Relaxed structures: In0.5Ga0.5Sb/In0.125Al0.875Sb on GaSb(001)

Each layer is strained to the substrate's lattice, and an alloy is one quasirandom cell.

A superlattice of the two layers (Al20Ga12In16Sb48), relaxed in r2SCAN:
96
Lattice="8.6394 0 0 0 8.6394 0 0 0 38.4699" pbc="T T T"
Ga 4.319 4.352 0.809
Ga 8.633 4.365 0.761
Ga 4.322 8.595 0.773
In 8.632 8.606 0.822
Sb 2.146 4.355 2.283
Sb 6.485 4.392 2.325
Sb 2.275 8.619 2.397
Sb 6.361 8.559 2.437
In 2.207 2.207 4.044
In 6.44 2.195 4.049
Ga 6.437 6.438 3.993
In 2.196 6.445 4.099
Sb 8.508 6.477 5.602
Sb 0.005 2.15 5.721
Sb 4.447 6.381 5.725
Sb 4.322 2.272 5.847
Ga 4.372 4.368 7.413
In 8.602 4.355 7.393
In 4.36 8.607 7.403
In 8.586 8.592 7.401
Sb 2.261 4.426 8.972
Sb 6.39 4.322 9.093
Sb 2.152 8.534 9.083
Sb 6.474 0.006 9.204
In 2.192 2.196 10.65
Ga 6.443 2.197 10.667
Ga 2.194 6.444 10.653
Ga 6.45 6.45 10.658
Sb -0.001 6.382 12.13
Sb 8.537 2.272 12.233
Sb 4.326 6.48 12.231
Sb 4.42 2.149 12.335
Ga 4.355 4.348 13.79
Ga 8.587 4.364 13.814
Ga 4.373 8.599 13.826
In 8.602 8.613 13.798
Sb 2.167 4.312 15.246
Sb 2.254 0.016 15.361
Sb 6.452 4.423 15.395
Sb 6.401 8.533 15.506
In 2.196 6.443 17.013
In 2.205 2.205 17.061
In 6.437 2.194 17.075
Ga 6.435 6.441 17.098
Sb 8.577 6.389 18.626
Sb 0.006 2.247 18.748
Sb 4.371 6.455 18.751
Sb 4.316 2.174 18.876
Al 0.007 4.358 20.319
In 0.011 8.599 20.313
Al 4.311 8.598 20.329
Al 4.314 4.353 20.371
Sb 2.147 4.344 21.925
Sb 6.494 4.412 21.87
Sb 6.4 8.545 21.931
Sb 2.24 8.619 21.988
Al 2.168 2.175 23.492
In 6.474 2.173 23.519
Al 2.167 6.467 23.535
Al 6.473 6.463 23.538
Sb 0.091 2.158 25.14
Sb 0.001 6.479 25.086
Sb 4.319 6.467 25.097
Sb 4.229 2.166 25.151
Al 0.013 4.33 26.664
Al 4.308 4.328 26.662
Al 0.013 8.627 26.663
Al 4.307 8.625 26.662
Sb 6.48 0.001 28.21
Sb 2.17 4.327 28.217
Sb 6.47 4.316 28.198
Sb 2.159 8.63 28.229
Al 2.173 2.166 29.764
Al 6.466 2.166 29.766
Al 2.172 6.472 29.762
Al 6.465 6.471 29.763
Sb 4.317 2.148 31.346
Sb 0.002 2.237 31.285
Sb 0.011 6.4 31.271
Sb 4.306 6.49 31.332
Al 0.025 4.327 32.909
Al 4.301 4.327 32.873
In 0.026 8.631 32.929
Al 4.296 8.631 32.916
Sb 6.465 4.399 34.39
Sb 2.184 4.309 34.486
Sb 6.391 8.557 34.511
Sb 2.251 0.015 34.608
Al 2.199 2.199 36.129
In 6.45 2.197 36.085
Al 2.19 6.446 36.08
Al 6.446 6.439 36.075
Sb 8.635 6.411 37.571
Sb 0.068 2.24 37.691
Sb 4.32 6.452 37.675
Sb 4.263 2.173 37.795
